Relaxed crystal structures

Pm3SnSe2 (Immm), relaxed in r2SCAN+rVV10:
{"group": "Immm", "cell": {"a": 4.298, "b": 6.07, "c": 12.841}, "sites": [["Pm", "2a", 0, 0, 0], ["Pm", "4i", 0, 0, 0.3289], ["Sn", "2d", 0.5, 0, 0.5], ["Se", "4j", 0.5, 0, 0.1647]]}

SnRuSe (Pmn21), relaxed in r2SCAN+rVV10:
{"group": "Pmn2_1", "cell": {"a": 3.133, "b": 5.752, "c": 6.482}, "sites": [["Ru", "2a", 0, 0.7198, 0], ["Sn", "2a", 0, 0.9332, 0.3525], ["Se", "2a", 0, 0.5685, 0.6312]]}

SnOsSe (Pmn21), relaxed in r2SCAN+rVV10:
{"group": "Pmn2_1", "cell": {"a": 3.146, "b": 5.767, "c": 6.488}, "sites": [["Os", "2a", 0, 0.7191, 0], ["Sn", "2a", 0, 0.9348, 0.3516], ["Se", "2a", 0, 0.5703, 0.6315]]}

SnIr2Se3 (Pm), relaxed in r2SCAN+rVV10:
{"group": "Pm", "cell": {"a": 5.12, "b": 3.807, "c": 6.134, "beta": 86.11}, "sites": [["Ir", "1a", 0, 0, 0], ["Ir", "1b", 0.5206, 0.5, 0.5116], ["Sn", "1a", 0.2222, 0, 0.3726], ["Se", "1a", 0.7971, 0, 0.6372], ["Se", "1b", 0.2868, 0.5, 0.8713], ["Se", "1b", 0.7276, 0.5, 0.1419]]}

SnGeRu2Se2 (Pm), relaxed in r2SCAN+rVV10:
{"group": "Pm", "cell": {"a": 5.635, "b": 3.075, "c": 6.369, "beta": 88.28}, "sites": [["Ru", "1a", 0.72, 0, 0], ["Sn", "1a", 0.9199, 0, 0.3587], ["Se", "1a", 0.5559, 0, 0.6408], ["Ru", "1b", 0.2589, 0.5, 0.5208], ["Ge", "1b", 0.0506, 0.5, 0.8577], ["Se", "1b", 0.411, 0.5, 0.1312]]}

SnIr2Se2S (Pm), relaxed in r2SCAN+rVV10:
{"group": "Pm", "cell": {"a": 4.984, "b": 3.793, "c": 6.039, "beta": 87.38}, "sites": [["Ir", "1a", 0, 0, 0], ["Ir", "1b", 0.5334, 0.5, 0.521], ["Sn", "1a", 0.2194, 0, 0.3876], ["S", "1a", 0.8041, 0, 0.6406], ["Se", "1b", 0.2948, 0.5, 0.8772], ["Se", "1b", 0.7269, 0.5, 0.1457]]}

SnIr2AsSe2 (Pm), relaxed in r2SCAN+rVV10:
{"group": "Pm", "cell": {"a": 5.134, "b": 3.7, "c": 6.161, "beta": 87.54}, "sites": [["Ir", "1a", 0, 0, 0], ["Ir", "1b", 0.5154, 0.5, 0.531], ["Sn", "1a", 0.2075, 0, 0.3721], ["Se", "1a", 0.7969, 0, 0.6432], ["As", "1b", 0.2836, 0.5, 0.8812], ["Se", "1b", 0.6938, 0.5, 0.1363]]}

PtSnSe (Pmn21), relaxed in r2SCAN+rVV10:
{"group": "Pmn2_1", "cell": {"a": 3.937, "b": 5.229, "c": 6.285}, "sites": [["Pt", "2a", 0, 0.742, 0], ["Sn", "2a", 0, 0.9619, 0.3719], ["Se", "2a", 0, 0.5506, 0.6267]]}
